Relaxed structures from a DFT study of Sn on Ga's site near the interface of amorphous HfO2 on amorphous InGaZnO4

They can include metastable forms and reference structures, such as a clean host or a free molecule. Learned potentials proposed many of the starting structures, and made any amorphous part.

A periodic cell (Ga39Hf80In40O320SnZn40, charge +1), relaxed in HSE06:
520
Lattice="11 11 0 -11 11 0 0 0 26.3517" pbc="T T T"
O 7.931 12.08 0.045
O -4.943 8.429 0.115
O 6.047 8.426 0.105
O -3.101 12.097 0.078
In 1.702 9.325 0.243
In -9.292 9.336 0.255
O 4.348 5.731 0.431
O 4.352 16.753 0.425
O -5.799 11.105 0.488
O 5.177 11.106 0.487
Ga 0.828 4.318 0.702
O -7.57 8.308 0.665
O 3.417 8.288 0.661
Ga 0.841 15.345 0.719
In -1.37 2.056 0.936
O -0.629 5.591 0.872
In -1.428 13.133 0.934
O -0.628 16.623 0.874
Zn -5.767 13.041 1.014
Zn 5.19 13.041 1.016
O 0.189 7.956 1.124
O 0.169 18.99 1.137
O -3.33 9.816 1.522
O 7.676 9.783 1.497
Zn -4.041 7.441 1.55
Zn 6.963 7.514 1.598
O -3.819 5.391 1.664
O -3.824 16.441 1.679
In -6.137 9.576 1.817
In 4.808 9.572 1.804
In -1.312 9.491 1.861
O -10.251 10.295 1.889
O 0.709 10.292 1.855
In -9.098 12.037 1.908
In 1.856 12.036 1.918
In -1.304 20.521 1.919
O 0.717 2.803 1.961
O 1.827 5.344 1.967
Zn 7.252 11.594 2.018
O 0.734 13.846 1.993
O 1.825 16.385 1.972
Zn -3.729 11.613 2.098
Ga -2.011 5.486 2.221
In 3.615 6.612 2.187
O 3.612 13.149 2.219
O -7.36 13.168 2.206
Ga -2.008 16.536 2.221
In 3.618 17.628 2.175
O -2.243 7.432 2.305
O -4.427 13.424 2.424
O 6.584 13.398 2.386
O -2.246 18.454 2.356
Ga 0.638 6.742 2.457
Ga 0.639 17.785 2.477
O -1.775 3.643 2.645
O -1.776 14.703 2.639
O 9.255 11.834 2.675
O -1.783 11.948 2.729
O -5.647 7.744 2.754
O 5.327 7.755 2.775
O 3.166 10.436 2.826
O -7.771 10.472 2.814
Zn 2.95 3.802 2.879
Zn 2.919 14.792 2.878
Zn -4.809 15.239 2.895
Zn 6.188 15.204 2.908
O 1.964 7.812 3.11
O 1.987 18.837 3.111
O -5.135 10.838 3.432
O 5.837 10.828 3.365
O 4.492 15.903 3.443
O 4.503 4.903 3.463
O -0.549 5.908 3.623
Ga -9.316 9.633 3.571
Ga 1.587 9.604 3.562
O -0.539 16.95 3.649
Zn 4.219 11.914 3.704
Zn -6.732 11.963 3.712
In 0.087 3.817 3.784
Zn 8.127 13.415 3.822
In 0.079 14.864 3.803
O -0.725 9.29 3.924
Zn -2.85 13.492 3.866
O -0.743 20.271 3.978
O -9.789 11.607 4.117
O 1.17 11.616 4.096
O -3.335 5.969 4.508
In -1.899 7.586 4.511
O 1.978 3.998 4.562
In 10.195 11.335 4.629
In -0.847 11.367 4.613
O 1.974 15.046 4.571
O -3.359 16.979 4.576
In -1.908 18.575 4.585
In -5.198 7.173 4.701
In 5.76 7.158 4.727
Ga 6.822 10.36 4.814
Ga -4.176 10.371 4.902
O 3.645 6.807 4.95
O -3.729 8.634 5.003
O 7.245 8.63 4.996
O 6.764 14.274 5.019
O 3.696 17.875 4.952
O -4.19 14.264 5.109
O -0.769 2.599 5.204
O 8.162 11.658 5.205
O -0.824 13.702 5.237
O -2.833 11.643 5.307
O 1.989 9.418 5.416
O -8.872 9.477 5.404
O -7.241 12.724 5.409
O 3.71 12.682 5.39
In 3.618 4.803 5.536
In 3.646 15.864 5.485
Ga -3.737 4.807 5.879
Zn 5.403 13.168 6.035
Ga -3.749 15.824 5.955
Ga 2.937 8.005 6.092
Ga -7.978 8.066 6.127
In -8.967 11.619 6.08
In 1.96 11.639 6.067
Zn -5.553 13.16 6.108
O -5.345 5.636 6.281
O 5.597 5.597 6.307
O 5.937 11.101 6.268
O -5.039 11.086 6.385
O -1.105 7.484 6.458
O -0.079 10.75 6.518
O -1.136 18.483 6.562
O -0.018 21.665 6.554
O 4.68 8.5 6.67
O -6.25 8.505 6.758
Zn 0.34 8.794 6.766
Zn 0.336 19.742 6.839
Ga -0.35 3.028 6.945
Ga 7.705 11.99 7.035
Ga -0.407 14.117 6.985
Ga -3.271 11.992 7.137
O 0.053 4.746 7.431
O -2.692 4.889 7.399
O 1.786 7.418 7.382
Ga 4.79 10.184 7.381
O 1.823 18.486 7.386
Ga -6.153 10.161 7.525
O 3.3 15.504 7.481
O -2.706 15.927 7.483
O 1 1.888 7.608
O 3.252 4.437 7.552
Ga -1.254 6.076 7.583
O 0.963 12.952 7.575
O -0.002 15.817 7.578
O -1.814 2.155 7.742
Zn -5.378 7.004 7.674
Zn 5.446 6.988 7.676
O -7.904 10.723 7.717
O 3.052 10.721 7.675
O 6.454 13.251 7.671
O -4.528 13.249 7.766
O -1.817 13.199 7.826
Ga -1.32 17.166 7.806
O 8.402 10.6 8.003
Zn 1.738 16.614 7.978
Zn 1.731 5.59 8.07
O -2.579 10.623 8.158
In 10.333 11.361 8.432
In -0.629 11.404 8.457
O 7.09 7.309 8.633
O -3.799 7.325 8.714
O 0.521 9.511 8.848
In -3.197 3.413 8.91
O 5.647 10.422 8.956
In -3.186 14.498 8.992
Zn 2.084 2.193 9.137
In 7.393 9.236 9.143
O -5.279 10.441 9.104
Zn 2.034 13.204 9.109
Ga 4.242 15.486 9.138
O 0.506 20.539 9.078
Ga 4.182 4.494 9.212
O 4.391 6.426 9.196
Ga -8.676 9.962 9.237
Ga 2.31 9.969 9.222
O 4.586 17.387 9.185
O -0.803 6.643 9.337
In -3.478 9.219 9.343
Zn 5.476 12.363 9.435
Zn -5.459 12.42 9.501
O 3.919 13.665 9.501
O -7.051 13.64 9.578
O -0.943 17.819 9.554
O -7.319 8.874 9.824
O 6.108 15.435 9.946
O -4.968 15.472 9.925
O 2.44 16.378 9.935
O 3.541 8.876 10.005
O 2.346 5.343 10.093
Ga -0.174 8.302 10.077
O -8.729 11.408 10.331
O 2.095 11.44 10.254
O 7.162 12.895 10.258
O -0.891 0.975 10.381
In 6.165 6.57 10.443
O -0.935 11.916 10.429
O -3.819 13.011 10.357
Ga 3.259 18.087 10.364
In -4.638 6.529 10.512
Ga 3.055 7.099 10.531
O -2.04 3.924 10.623
O 8.952 9.445 10.62
O -1.787 9 10.652
Sn -0.212 19.518 10.705
Ga -1.399 5.639 10.786
O -2.085 15.095 10.787
O 1.388 2.694 10.924
O 1.338 13.734 10.886
O 6.317 8.733 11.007
Ga -6.175 9.834 10.993
O 1.31 7.849 11.079
Ga 4.776 9.812 11.136
Ga -1.465 16.887 11.123
O 1.668 18.837 11.079
O -4.654 8.737 11.15
O 4.944 11.629 11.26
In 8.33 11.589 11.32
O -5.92 11.59 11.42
In -2.694 11.684 11.418
Ga 1.722 15.424 11.379
Zn 0.7 0.756 11.46
In 3.33 12.841 11.545
Ga 1.676 4.361 11.611
O -2.84 6.405 11.613
Zn 0.623 11.553 11.564
In -7.549 12.827 11.608
Zn 6.837 14.303 11.669
Zn -4.094 14.468 11.736
O -3.193 17.365 11.666
O -6.447 6.69 11.826
O 4.437 6.69 11.843
O -0.025 5.152 11.895
O 0.116 16.144 11.931
O 3.407 14.939 12.095
O 3.437 3.882 12.183
O -0.983 18.487 12.269
In 8.062 8.508 12.393
O 0.484 20.784 12.359
In -1.126 3.174 12.49
In -1.079 14.225 12.471
In -2.45 8.423 12.602
O 0.257 9.919 12.59
O -7.215 9.269 12.658
O 4.107 9.346 12.795
Ga 1.943 19.576 12.826
Ga 4.416 5.2 12.889
O 8.014 13.132 12.85
O -3.025 13.173 12.942
Ga 4.455 16.172 12.852
Ga 1.007 8.292 12.973
O -2.907 10.494 13.045
O 7.672 10.53 12.953
O -0.12 1.477 13.147
O 6.153 15.45 13.099
O -0.18 12.553 13.201
O -4.881 15.494 13.178
Zn -5.621 8.123 13.273
O 2.653 11.991 13.298
O -0.661 7.447 13.362
O -8.228 12.016 13.398
O 1.954 6.68 13.467
O 2.016 17.785 13.532
O 1.123 3.873 13.581
Zn 5.348 8.183 13.563
Zn -3.288 5.755 13.686
O 1.213 14.842 13.743
Zn -3.31 16.821 13.692
O -3.889 7.584 13.773
O 7.082 7.651 13.945
Zn 10.565 10.616 13.892
O -1.558 15.684 13.916
O -1.632 4.567 13.977
Zn -0.744 10.726 13.969
Hf 0.189 5.691 14.126
Hf 0.431 16.588 14.104
Zn 3.22 10.296 14.175
Zn -7.538 10.381 14.291
Hf 1.496 2.12 14.476
Hf 1.476 13.024 14.526
Hf 7.415 11.893 14.558
O 4.237 5.547 14.714
Hf -3.551 12.024 14.655
O 4.293 16.547 14.672
O 1.794 8.832 14.771
O 1.948 19.915 14.774
O 5.658 13.22 15.055
O -5.303 13.303 15.121
O -6.292 8.321 15.175
O 9.082 10.867 15.152
Hf 2.924 7.122 15.295
Hf 3.051 18.151 15.35
O 4.628 8.223 15.398
O -2.034 10.924 15.418
Hf 5.636 15.194 15.389
Hf -5.335 15.277 15.41
O -10.271 11.278 15.463
O 0.657 11.279 15.528
O -3.683 5.143 15.621
O -3.629 16.194 15.607
O -4.91 10.869 15.703
O 8.448 13.306 15.673
O -2.505 13.409 15.727
O 1.607 5.627 15.828
O 6.124 10.802 15.75
O -0.683 17.038 15.797
O 0.14 2.738 15.93
O -0.841 5.981 15.899
O -8.091 13.649 15.86
O 2.934 13.613 15.854
O 1.751 16.613 15.861
O 0.163 13.755 15.987
O 3.332 10.757 16.053
Hf -1.794 15.33 16.14
Hf -1.856 4.231 16.178
O -7.575 10.756 16.164
Hf -0.997 1.127 16.482
Hf 4.551 12.239 16.535
Hf -0.98 12.176 16.608
Hf -6.436 12.321 16.575
Hf -5.179 9.067 16.73
Hf -9.689 9.733 16.749
Hf 1.279 9.709 16.748
Hf 5.848 9.014 16.798
O -3.503 8.096 16.92
O 7.51 7.986 16.963
O -0.238 8.246 17.134
O -0.192 19.243 17.125
O 2.35 7.829 17.163
O 2.394 18.869 17.155
O 5.369 15.265 17.318
Hf 0.542 6.386 17.436
O -5.564 15.313 17.358
Hf 0.614 17.398 17.43
Hf 1.758 3.354 17.491
Hf 1.787 14.358 17.476
O -0.146 4.312 17.633
O -0.116 15.371 17.619
O 10.502 10.601 17.74
O -5.956 7.401 17.784
O -0.511 10.603 17.837
O -2.732 4.615 17.93
O 5.091 7.41 17.947
O -2.659 15.678 17.908
Hf -4.278 6.11 18.139
O -5.122 12.487 18.072
O 5.872 12.474 18.051
Hf -1.954 19.724 18.147
O -1.645 1.954 18.229
Hf -1.978 8.769 18.151
Hf -4.253 17.12 18.198
O -1.672 12.977 18.322
O -7.507 13.308 18.271
O 3.479 13.266 18.266
O -8.757 10.265 18.38
O 2.255 10.259 18.359
O 2.068 5.147 18.547
O -5.86 9.902 18.522
O 5.105 9.929 18.511
O 7.971 10.38 18.505
O -3.029 10.428 18.588
O 2.102 16.154 18.559
O 1.058 1.991 18.686
O 1.035 13.018 18.68
Hf -7.445 8.522 19.028
Hf 3.533 8.506 19.036
O -2.906 7.19 19.188
Hf -5.767 14.233 19.188
Hf 5.222 14.209 19.157
O -2.873 18.201 19.248
Hf -1.194 3.741 19.281
O -0.429 6.139 19.305
Hf -1.156 14.77 19.282
O -0.407 17.162 19.305
Hf 9.698 11.392 19.593
O -5.186 5.309 19.67
O 1.665 7.78 19.72
Hf 6.32 11.25 19.737
Hf -1.328 11.415 19.67
Hf 2.562 11.847 19.689
Hf -8.431 11.86 19.702
O -5.168 16.302 19.732
O 1.68 18.789 19.702
Hf -4.676 11.253 19.773
O -0.992 20.047 19.933
O -1.033 8.96 19.981
O -4.157 13.524 20.206
O 6.848 13.526 20.181
Hf 1.354 5.77 20.372
O -6.434 12.286 20.383
O 4.572 12.275 20.373
Hf 1.377 16.789 20.37
O -2.381 4.767 20.499
O -2.379 15.756 20.49
O -6.719 7.597 20.639
O -7.976 9.936 20.619
O 3.012 9.935 20.62
O -10.458 11.183 20.607
O 0.529 11.17 20.617
O -1.281 2.165 20.693
O 0.386 4.037 20.714
O 4.258 7.606 20.675
O 0.405 15.062 20.724
O -1.278 13.203 20.756
O -6.837 14.835 20.806
O 4.185 14.828 20.797
Hf -1.762 6.672 20.896
O 8.124 11.145 20.873
O -2.89 11.182 20.95
Hf -1.74 17.635 20.926
Hf 0.8 20.143 21.038
Hf 0.783 9.126 21.05
O -5.003 9.923 21.448
O 6.002 9.919 21.439
O -8.727 13.008 21.4
O 2.281 13.006 21.389
Hf 4.657 5.727 21.608
Hf 4.657 16.726 21.593
Hf -3.47 3.578 21.749
O 0.138 7.017 21.745
O 0.154 18.033 21.74
Hf -3.453 14.571 21.77
Hf 0.369 2.232 21.857
O -3.073 7.825 21.875
Hf 0.391 13.253 21.879
O -3.047 18.814 21.877
O 2.529 5.925 21.977
O 2.543 16.941 21.979
O -4.508 5.231 22.272
Hf -6.807 9.239 22.263
Hf 4.19 9.235 22.258
Hf -6.87 13.342 22.335
Hf 4.134 13.338 22.329
O -4.501 16.223 22.293
Hf -3.092 9.774 22.406
Hf 7.914 9.77 22.364
O 2.076 8.685 22.601
O -0.924 9.56 22.581
O 2.084 19.696 22.598
O -0.905 20.55 22.556
O -2.084 5.589 22.829
O 4.057 11.237 22.85
O -2.073 16.572 22.828
O -6.95 11.238 22.854
O 6.178 13.446 22.897
O -4.831 13.454 22.904
O -5.923 7.397 23.084
O 5.083 7.394 23.095
O -2.224 2.842 23.175
O 4.14 4.293 23.223
O 4.137 15.287 23.214
O -2.261 13.867 23.253
O 0.6 0.815 23.443
Hf 1.528 6.959 23.44
Hf 1.532 17.974 23.444
O 0.42 3.387 23.515
O 0.596 11.827 23.458
O 0.412 14.401 23.533
Hf -3.766 6.731 23.564
Hf -3.763 17.731 23.562
O -2.488 11.108 24.037
O 8.52 11.113 23.985
O -3.767 8.778 24.114
O 7.237 8.78 24.09
Hf -1.309 4.403 24.298
O -7.746 13.117 24.309
O 3.247 13.114 24.304
Hf -1.314 15.419 24.344
Hf -0.599 10.42 24.383
Hf -0.591 21.401 24.359
O -7.026 9.283 24.5
O 3.968 9.28 24.501
Hf 7.38 12.96 24.526
O 0.086 6.013 24.573
O -4.874 11.333 24.596
O 6.128 11.327 24.598
Hf -3.669 13.002 24.579
O 0.089 17.029 24.576
O 2.947 6.35 24.693
O 2.948 17.362 24.694
O -5.122 5.87 24.891
O 0.614 8.63 24.892
Hf -6.868 11.248 24.883
Hf 4.129 11.25 24.88
O -5.115 16.871 24.898
O 0.631 19.633 24.896
Hf 1.196 2.058 24.985
Hf 1.195 13.067 25.006
Hf 3.967 4.364 25.183
O -2.508 6.398 25.225
Hf 3.965 15.374 25.178
O -2.495 17.381 25.216
Hf -6.425 7.441 25.316
Hf 4.57 7.435 25.313
O -2.84 3.656 25.442
O -2.806 14.653 25.552
Hf -0.845 7.266 25.844
Hf -3.714 10.042 25.792
Hf 7.289 10.017 25.77
O -5.469 14.105 25.767
O 5.497 14.122 25.794
Hf -0.841 18.285 25.847
O -0.17 0.762 25.917
O -0.316 3.303 25.918
O -1.693 9.245 25.895
O -0.196 11.801 25.934
O -0.294 14.332 25.938
O -1.699 20.239 25.851
O 2.215 3.697 25.991
O 2.224 14.705 26.006
O -8.608 11.378 26.133
O 2.376 11.374 26.128
Zn -4.215 4.768 26.229
Zn -4.198 15.813 26.247
